Relaxed surfaces of PtSn2HfPb2O12 (P2/c)

Miller indices refer to the conventional cell with roughly a = 4.8 Å, b = 5.7 Å, c = 15.8 Å, beta = 92.0°. A slab's termination, or an adsorbate's site, needn't be the most stable one. Unless it was free, the lattice is the bulk crystal's, which may come from another functional.

A (010) slab (4 Hf, 48 O, 8 Pb, 4 Pt and 8 Sn atoms), relaxed in r2SCAN:
72
Lattice="4.835 0 0 0.6055 15.9299 0 0 0 25.3542" pbc="T T F"
O 1.169 0.228 7.412
O 3.969 7.737 7.412
O 1.5 11.011 7.521
O 4.243 12.884 7.521
O 3.671 2.519 7.582
O 1.466 5.446 7.582
Pb 2.769 9.369 7.973
Pb 2.975 14.526 7.973
Hf 2.569 3.982 8.34
Sn 4.836 1.309 8.714
Sn 0.302 6.656 8.714
Pt 0.454 11.947 8.974
O 4.173 10.33 9.245
O 1.57 13.564 9.245
O 1.189 2.947 9.308
O 3.949 5.018 9.308
O 1.474 8.249 9.254
O 4.269 15.646 9.254
O 1.05 0.361 10.316
O 3.767 2.421 10.313
O 1.37 5.544 10.313
O 4.088 7.604 10.316
O 1.525 10.989 10.387
O 4.218 12.906 10.387
Pt 0.151 3.982 10.698
Sn 0.354 9.278 10.754
Sn 5.39 14.617 10.754
Pb 2.44 1.343 11.61
Pb 2.698 6.622 11.61
Hf 2.872 11.947 11.67
O 3.885 10.202 12.01
O 1.858 13.692 12.01
O 1.337 3.146 12.088
O 3.801 4.819 12.088
O 1.58 8.406 12.077
O 4.164 15.488 12.077
O 1.277 0.442 13.277
O 3.582 2.238 13.344
O 1.555 5.727 13.344
O 3.861 7.523 13.277
O 1.64 11.111 13.267
O 4.103 12.784 13.267
Hf 2.569 3.982 13.684
Pb 2.742 9.308 13.744
Pb 3.001 14.587 13.744
Sn 0.051 1.313 14.6
Sn 5.087 6.652 14.6
Pt 0.454 11.947 14.657
O 1.223 3.024 14.968
O 3.915 4.941 14.968
O 1.352 8.326 15.038
O 4.07 10.386 15.041
O 1.673 13.509 15.041
O 4.391 15.569 15.038
O 1.491 10.912 16.046
O 4.252 12.983 16.046
O 1.172 0.284 16.101
O 3.871 2.365 16.109
O 1.267 5.6 16.109
O 3.966 7.681 16.101
Pt 0.151 3.982 16.38
Sn 5.138 9.274 16.64
Sn 0.605 14.621 16.64
Hf 2.872 11.947 17.014
Pb 2.466 1.404 17.381
Pb 2.672 6.561 17.381
O 1.197 3.046 17.833
O 3.941 4.919 17.833
O 3.974 10.484 17.773
O 1.769 13.411 17.773
O 1.471 8.193 17.943
O 4.272 15.701 17.943

A (11-3) slab (8 Hf, 96 O, 16 Pb, 8 Pt and 16 Sn atoms), relaxed in r2SCAN:
144
Lattice="7.5395 0 0 -1.3739 19.1705 0 0 0 26.7578" pbc="T T F"
O 6.71 1.938 7.612
O 3.643 8.503 7.639
O 4.993 5.841 7.668
O 2.325 12.407 7.714
O 0.707 9.63 7.778
O -0.63 18.512 7.801
O 0.81 14.917 7.917
O 5.467 15.842 8.04
O 3.663 3.32 8.084
Pb 1.776 7.958 8.441
O -0.869 12.319 8.352
O 3.674 18.512 8.443
O -0.302 6.989 8.529
Sn 5.27 7.696 8.483
Sn 0.784 1.278 8.573
Pb 4.836 1.602 8.55
O 2.062 5.722 8.578
Pt 2.483 14.144 8.6
O 2.745 0.772 8.687
Hf -0.952 14.393 8.713
Sn 0.907 11.321 8.791
Pb 4.521 11.429 8.841
O 4.344 13.585 8.899
Sn 5.467 17.611 8.95
Pb 1.518 17.738 8.908
Pt 3.953 4.972 9.079
Hf 0.099 5.073 9.164
O 5.628 9.565 9.285
O 0.892 3.182 9.404
O 2.712 15.933 9.503
O 5.728 4.283 9.72
O 2.708 10.574 9.673
O 1.205 13.309 9.812
O -0.26 16.814 9.845
O 7.253 0.278 10.004
O 4.314 6.742 10.047
O 1.652 8.119 10.617
O 4.807 1.639 10.723
O 6.403 14.459 10.731
O 0.425 10.735 10.772
O 3.374 4.185 10.879
O 5.077 11.755 10.989
O 4.969 16.889 10.957
O 0.475 5.413 11.064
O 2.165 18.063 11.063
Sn 2.231 9.901 11.528
Pb 6.107 9.932 11.498
O 1.88 1.325 11.625
Pb 1.534 3.455 11.583
Sn 5.211 3.482 11.61
O 6.481 7.8 11.617
Pt -0.791 16.202 11.633
Hf 3.104 16.34 11.603
O 3.456 14.301 11.716
O 4.055 9.051 11.86
O 7.049 2.719 11.999
Pb 1.421 13.43 12.048
O 1.072 15.544 12.04
Sn 3.691 0.606 12.128
Pb 7.357 0.555 12.089
Pt 0.784 7.132 12.115
Hf 4.43 7.06 12.069
Sn 5.243 13.425 12.116
O 2.473 11.628 12.54
O 5.343 5.264 12.568
O -0.522 17.91 12.645
O 2.575 6.43 12.742
O -0.433 12.676 12.781
O 4.117 19.026 12.868
O 4.144 2.436 13.058
O 1.205 8.839 13.055
O 5.775 15.209 13.108
O 1.634 3.756 13.7
O 6.168 10.153 13.65
O 3.198 16.523 13.703
O 0.287 6.337 13.89
O 4.836 12.686 13.976
O 1.829 18.932 14.016
O 4.925 7.452 14.113
O 0.435 0.928 14.19
O 1.93 13.734 14.218
Sn 2.087 5.586 14.63
Sn -0.84 11.938 14.642
Pt 3.62 18.231 14.643
Pb 5.959 5.637 14.669
O 3.332 9.818 14.718
Pb 2.983 11.933 14.71
Hf -0.026 18.302 14.689
O 6.268 3.473 14.759
O 0.348 16.311 14.898
O 0.947 11.062 15.042
Sn 0.567 2.71 15.148
O 3.897 4.867 15.132
Pt 5.195 9.161 15.125
O 5.461 17.562 15.141
Pb 4.243 2.737 15.175
Hf 1.299 9.023 15.154
Sn 2.173 15.461 15.23
Pb 5.836 15.43 15.26
O 5.302 0.778 15.694
O 2.239 7.299 15.695
O -0.566 8.473 15.801
O -0.674 13.607 15.768
O 2.404 2.007 15.878
O 0.97 4.552 16.035
O 5.54 10.904 16.027
O 3.979 14.627 15.986
O 2.752 17.243 16.141
O 0.089 18.62 16.71
O 6.064 5.914 16.754
O 4.663 8.549 16.913
O 3.198 12.053 16.945
O 0.05 1.908 17.037
O 1.696 14.788 17.085
O 1.692 9.429 17.255
O 4.886 3.01 17.354
O 6.314 15.797 17.473
Hf 5.678 1.119 17.594
Pt 1.825 1.22 17.679
Pb 2.885 7.624 17.85
Sn 6.476 7.751 17.808
O 0.059 11.777 17.859
Pb -0.118 13.933 17.917
Hf 5.355 10.969 18.045
Sn 3.496 14.041 17.967
O 3.032 5.42 18.07
O 3.715 0.47 18.18
Pb 0.941 4.59 18.208
Sn 4.994 4.914 18.184
Pt 1.92 11.218 18.158
O 4.706 18.374 18.229
O 0.729 6.85 18.315
Pb 2.627 17.404 18.316
Sn -0.867 17.666 18.275
O 5.272 13.043 18.406
O 2.114 2.871 18.673
O 6.476 9.52 18.718
O 3.594 10.446 18.841
O 5.034 6.85 18.957
O 2.078 12.955 19.044
O 3.696 15.732 18.979
O 0.785 0.351 19.09
O 6.607 4.254 19.146
O 0.761 16.86 19.118

A (110) slab (6 Hf, 72 O, 12 Pb, 6 Pt and 12 Sn atoms), relaxed in r2SCAN:
108
Lattice="7.5395 0 0 0.3883 15.9367 0 0 0 27.2663" pbc="T T F"
O 7.035 2.807 8.04
Pb 4.342 14.791 8.486
O 5.752 2.422 8.594
O 5.419 7.736 8.577
O 1.168 5.43 8.729
O 2.222 15.902 8.697
O 2.146 10.715 8.807
O 6.812 15.162 9.157
O 2.444 8.084 9.251
Pb 4.302 9.264 9.341
O 2.436 2.925 9.422
O 6.603 10.338 9.426
O 2.803 13.358 9.396
Pt 0.49 3.775 9.513
Sn 0.794 9.306 9.524
Sn 1.077 14.434 9.47
Hf 4.379 3.663 9.624
O 6.254 4.662 9.615
O 4.004 0.457 10.059
O 3.871 5.533 10.093
Sn 1.988 6.38 10.324
O 0.529 12.624 10.334
Sn 2.107 1.128 10.418
Pb 5.857 6.595 10.398
O 0.225 7.582 10.419
O 4.227 11.089 10.429
Pb 6.021 0.899 10.498
O 0.23 2.01 10.511
Pt 2.352 11.763 10.473
Hf 6.238 11.801 10.863
O 5.321 13.506 11.124
O 1.23 4.646 11.194
O 1.432 15.405 11.198
O 4.863 2.803 11.303
O 4.903 8.331 11.269
O 1.429 10.13 11.263
O 2.365 7.223 12.232
O 2.292 1.924 12.294
O 6.023 5.425 12.346
O 2.585 12.571 12.353
O 6.016 0.054 12.456
O 6.33 10.675 12.49
Hf 1.352 3.633 12.949
Pb 1.544 14.289 13.039
Sn 5.391 14.264 12.999
Pt 5.21 3.71 13.053
O 3.359 4.485 13.07
O 7.107 8.013 13.124
Pb 1.466 8.999 13.1
Sn 5.253 8.993 13.144
O 7.205 13.187 13.085
O 3.609 15.177 13.087
O 7.015 2.795 13.204
O 3.484 9.947 13.274
O 0.919 5.34 13.992
Sn 6.69 6.295 14.122
O 4.835 7.275 14.142
O 4.928 12.493 14.062
O 0.794 0.11 14.18
Pb 2.859 0.998 14.227
O 4.738 2.1 14.181
Pb 2.938 6.289 14.166
O 1.044 10.802 14.196
Pt 6.733 11.578 14.214
Sn 6.552 1.024 14.268
Hf 3.052 11.654 14.318
O 5.613 4.613 14.776
O 5.927 15.233 14.81
O 1.818 2.716 14.913
O 5.92 9.863 14.921
O 2.039 8.065 15.034
O 2.112 13.363 14.972
O 2.975 5.158 16.003
O 7.039 6.957 15.998
O 7.08 12.485 15.963
O 6.622 1.781 16.142
O 3.173 10.642 16.072
O 3.359 15.82 16.069
Hf 5.705 3.487 16.404
Pt 2.051 3.524 16.793
O 0.177 4.199 16.837
O 4.178 7.706 16.848
O 4.173 13.278 16.756
Sn 2.296 14.16 16.848
Pb 5.922 14.388 16.769
O 3.874 2.664 16.933
Pb 6.086 8.693 16.868
Sn 2.416 8.908 16.943
O 0.532 9.755 17.173
O 0.399 14.831 17.207
Hf 7.564 11.624 17.642
Sn 3.61 5.982 17.742
O 5.689 10.626 17.652
Sn 3.327 0.854 17.796
O 5.34 4.95 17.84
Pt 3.914 11.513 17.753
O 1.967 12.363 17.844
O 1.6 1.93 17.871
Pb 7.641 6.024 17.926
O 1.96 7.203 18.016
O 5.131 0.125 18.109
O 2.257 4.573 18.46
O 3.235 9.858 18.537
O 2.57 15.323 18.57
O 6.524 7.552 18.689
O 6.191 12.866 18.672
Pb 0.062 0.496 18.78
O 4.908 12.481 19.226

A (011) slab (4 Hf, 48 O, 8 Pb, 4 Pt and 8 Sn atoms), relaxed in r2SCAN:
72
Lattice="4.835 0 0 0.6055 16.9478 0 0 0 26.8802" pbc="T T F"
O 1.773 13.712 7.694
O 1.43 16.588 7.984
O 1.067 2.591 8.315
O 3.939 10.497 8.526
Pb 2.835 12.223 8.689
O 1.803 5.819 8.8
Pt 0.736 15.018 8.785
Sn 0.177 1.117 9.293
Pb 2.353 3.919 9.301
O 1.386 8.533 9.382
O 4.333 13.567 9.505
O 4.398 16.351 9.71
O 3.56 2.3 10.107
Sn 4.994 9.875 10.15
O 1.419 11.529 10.157
Hf 2.347 7.099 10.262
O 1.653 14.459 10.405
O 3.652 5.319 10.531
O 1.357 0.59 10.84
O 3.815 8.363 11.109
O 1.276 3.591 11.174
Hf 3.088 15.851 11.219
O 3.939 11.342 11.267
Sn 5.205 12.966 11.258
O 1.149 6.629 11.798
O 1.093 9.489 12.028
Pb 2.437 2.032 12.13
Sn 4.827 4.882 12.077
O 3.962 14.3 12.136
O 3.596 0.218 12.45
Pt 4.871 7.988 12.811
Pb 2.62 10.77 12.835
O 1.584 12.655 12.788
O 3.745 3.416 13.043
O 1.783 15.651 13.018
O 3.806 6.323 13.193
O 1.028 1.576 13.687
O 1.09 4.483 13.837
O 3.657 9.196 13.862
Pb 2.82 14.077 14.045
O 3.856 12.191 14.092
Pt 5.404 16.859 14.069
O 1.239 7.681 14.43
Pb 2.398 5.867 14.75
O 1.478 10.547 14.744
Sn 4.843 3.017 14.803
O 4.348 15.358 14.852
O 3.686 1.27 15.082
Sn 5.07 11.881 15.622
O 1.501 13.504 15.613
O 3.559 4.308 15.706
Hf 2.352 8.995 15.661
O 1.625 16.484 15.771
O 3.478 7.309 16.04
O 1.183 2.58 16.349
O 3.788 10.387 16.475
Hf 2.488 0.8 16.618
O 4.022 13.318 16.723
Sn 5.281 14.972 16.73
O 1.275 5.599 16.773
O 1.042 8.496 17.17
O 1.107 11.28 17.375
O 4.055 16.314 17.498
Pb 2.482 3.98 17.58
Sn 4.658 6.782 17.587
O 3.032 2.08 18.08
Pt 4.705 9.829 18.095
Pb 2.605 12.623 18.191
O 1.502 14.35 18.355
O 3.768 5.308 18.565
O 4.01 8.258 18.896
O 3.667 11.135 19.186

A (10-3) slab (6 Hf, 72 O, 12 Pb, 6 Pt and 12 Sn atoms), relaxed in r2SCAN:
108
Lattice="5.7851 0 0 0 21.1414 0 0 0 24.8718" pbc="T T F"
O 1.722 5.947 7.331
O 2.269 13.948 7.294
O 2.462 20.391 7.388
Pb 1.496 11.262 7.609
O 5.413 13.654 7.73
O 5.482 20.642 7.806
O 2.666 2.286 7.88
O 4.939 6.646 7.904
O 2.406 9.087 7.883
O 5.575 9.42 7.925
Sn 1.251 0.763 8.031
O 0.17 2.562 8.049
Sn 0.928 7.71 8.002
Pt 0.999 14.958 8.014
O 5.549 16.493 8.125
Pb 2.012 18.5 8.11
Hf 1.764 4.227 8.197
O 2.469 16.443 8.269
O 3.475 11.548 8.965
O 3.52 4.548 9.193
O 3.8 18.498 9.331
Pb 4.267 2.477 9.435
Pb 3.99 9.478 9.377
O 0.551 11.757 9.514
O 0.511 4.69 9.63
Sn 4.707 13.035 9.579
Pt 4.827 6.058 9.743
Hf 4.278 16.492 9.677
Sn 4.975 20.121 9.691
O 0.719 18.698 9.755
O 0.272 14.869 9.878
O 0.716 0.432 9.962
O 3.625 0.48 9.978
O 0.506 7.377 10.016
O 3.445 7.444 10.05
O 3.467 14.625 9.988
O 2.166 9.661 10.922
O 2.306 2.767 10.959
O 5.256 2.683 11.336
O 5.112 9.796 11.282
O 2.355 16.834 11.274
Sn 0.918 11.193 11.408
O 5.25 16.861 11.476
Pb 2.013 0.704 11.57
Sn 0.949 4.144 11.595
Hf 1.88 7.781 11.559
O 5.181 12.668 11.572
Pb 1.845 14.788 11.559
O 5.087 5.449 11.669
Pt 0.944 18.219 11.664
O 2.238 12.684 11.815
O 5.246 19.613 11.762
O 2.15 5.714 11.89
O 2.337 19.659 11.926
O 3.448 7.84 12.946
O 3.635 0.644 12.981
O 0.539 7.886 13.11
O 3.547 14.815 13.057
O 0.698 0.908 13.203
Pt 4.841 9.28 13.208
Sn 4.836 2.214 13.277
Pb 3.773 5.653 13.301
Pb 3.94 12.711 13.313
O 0.604 14.831 13.3
Hf 3.905 19.718 13.313
O 0.535 10.637 13.396
O 0.529 3.674 13.536
Sn 4.867 16.306 13.463
O 3.43 10.665 13.598
O 0.673 17.703 13.589
O 3.479 3.591 13.913
O 3.62 17.838 13.95
O 2.34 20.055 14.822
O 2.16 5.877 14.894
O 5.069 5.925 14.91
O 2.318 12.874 14.884
O 5.279 20.122 14.856
O 5.513 12.63 14.993
Pt 0.958 0.299 15.129
O 5.066 8.801 15.117
O 5.274 1.667 15.242
Sn 0.811 7.378 15.181
Hf 1.507 11.007 15.194
Sn 1.079 14.464 15.292
Pb 1.518 3.88 15.437
O 5.234 15.742 15.358
O 1.985 9.001 15.541
Pb 1.795 18.021 15.495
O 2.265 1.809 15.679
O 2.31 15.951 15.907
O 3.316 11.056 16.603
Hf 4.021 2.131 16.675
O 0.236 11.005 16.747
O 5.615 3.795 16.823
Sn 4.534 5.594 16.841
Pb 3.773 8.999 16.762
Pt 4.786 12.541 16.857
O 0.211 18.079 16.946
Sn 4.858 19.789 16.87
O 3.119 4.072 16.992
O 3.38 18.412 16.989
O 0.846 20.853 16.968
O 0.303 6.857 17.066
O 0.372 13.844 17.142
Pb 4.289 16.237 17.263
O 4.063 0.411 17.541
O 3.323 7.108 17.484
O 3.516 13.551 17.578
